Relaxed point defects in AgGaCdTe3 (C2221)

Each is one defect in a periodic cell, named by the atoms that it adds and removes. Nearby atoms may have rearranged, and its site needn't be the most stable one. Unless it was free, the lattice is the bulk crystal's, which may come from another functional.

One Ag vacancy (Ag11Cd12Ga12Te36), relaxed in r2SCAN:
71
Lattice="0 0 -12.7274 9.3445 9.7315 0 18.6891 0 -12.7274" pbc="T T T"
Ag 26.609 9.659 -22.361
Ga 20.204 3.23 -22.307
Cd 23.464 6.49 -22.267
Te 21.686 4.834 -20.8
Te 18.692 1.721 -20.703
Te 25.08 8.091 -20.593
Cd 13.966 0 -19.091
Ga 17.221 3.234 -19.095
Ag 20.217 6.49 -19.088
Te 15.735 1.64 -17.589
Te 15.673 8.151 -17.6
Te 9.335 1.524 -17.502
Te 18.689 4.768 -17.498
Te 12.341 4.898 -17.382
Te 21.698 8.148 -17.386
Ga 10.828 0.001 -15.906
Ag 7.794 3.231 -15.903
Cd 14.119 3.242 -15.915
Ga 20.137 3.225 -15.882
Ag 17.155 6.487 -15.908
Cd 23.464 6.492 -15.885
Cd 14.018 9.658 -15.854
Ag 17.264 0.072 -15.821
Te 12.346 1.586 -14.426
Te 21.697 4.823 -14.435
Te 9.331 4.954 -14.328
Te 12.181 8.159 -14.339
Te 18.687 8.207 -14.312
Te 6.312 1.574 -14.209
Te 18.833 1.687 -14.198
Te 15.683 4.84 -14.196
Te 25.078 8.076 -14.201
Ga 17.247 3.234 -12.771
Cd 13.87 6.541 -12.787
Ga 7.835 0 -12.727
Cd 13.965 0 -12.727
Cd 4.525 3.19 -12.668
Ag 10.874 3.265 -12.726
Ga 7.903 6.497 -12.684
Ag 20.218 6.467 -12.729
Te 15.734 1.655 -11.253
Te 6.338 4.891 -11.259
Te 9.489 8.044 -11.257
Te 15.657 8.157 -11.246
Te 9.343 1.525 -11.142
Te 2.836 1.572 -11.116
Te 18.676 4.778 -11.126
Te 12.352 4.909 -11.02
Te 21.69 8.145 -11.029
Cd 4.674 0.074 -9.601
Cd 14.12 3.239 -9.57
Ga 10.793 6.506 -9.573
Ag 17.138 6.5 -9.552
Ga 10.828 -0.001 -9.549
Ag 7.811 3.244 -9.547
Te 12.353 1.583 -8.069
Te 12.332 8.073 -8.078
Te 9.345 4.964 -7.957
Te 18.68 8.208 -7.953
Te 6.328 1.581 -7.855
Te 15.692 4.824 -7.835
Ag 1.517 0 -6.364
Ga 7.84 0 -6.364
Cd 4.576 3.239 -6.358
Ag 10.873 3.242 -6.366
Ga 7.876 6.497 -6.359
Cd 13.92 6.493 -6.369
Te 6.348 4.907 -4.893
Te 9.347 8.011 -4.751
Te 2.988 1.659 -4.65
Ga 10.859 6.501 -3.148
